Relaxed structures from a DFT study of gaseous TaI4; name: tantalum tetraiodide

They can include metastable forms and fragments. An ion may have rearranged or come apart. Learned potentials proposed many of the starting structures.

The neutral form of TaI4 (4 I and 1 Ta atoms, doublet), relaxed in ωB97X-D3(BJ):
5
pbc="F F F"
Ta 0 0.001 0
I -0.096 2.064 -1.562
I -1.355 0.28 2.189
I 2.479 -0.348 0.659
I -1.028 -1.997 -1.286

The cation of TaI4 (4 I and 1 Ta atoms, charge +1, singlet), relaxed in ωB97X-D3(BJ):
5
pbc="F F F"
Ta -0.001 0 0
I -0.189 2.027 -1.499
I -1.393 0.355 2.08
I 2.417 -0.339 0.651
I -0.834 -2.044 -1.232

The anion of TaI4 (4 I and 1 Ta atoms, charge -1, triplet), relaxed in ωB97X-D3(BJ):
5
pbc="F F F"
Ta -0.001 -0.001 -0.003
I -0.155 2.183 -1.537
I -1.431 0.364 2.226
I 2.551 -0.441 0.655
I -0.964 -2.105 -1.34
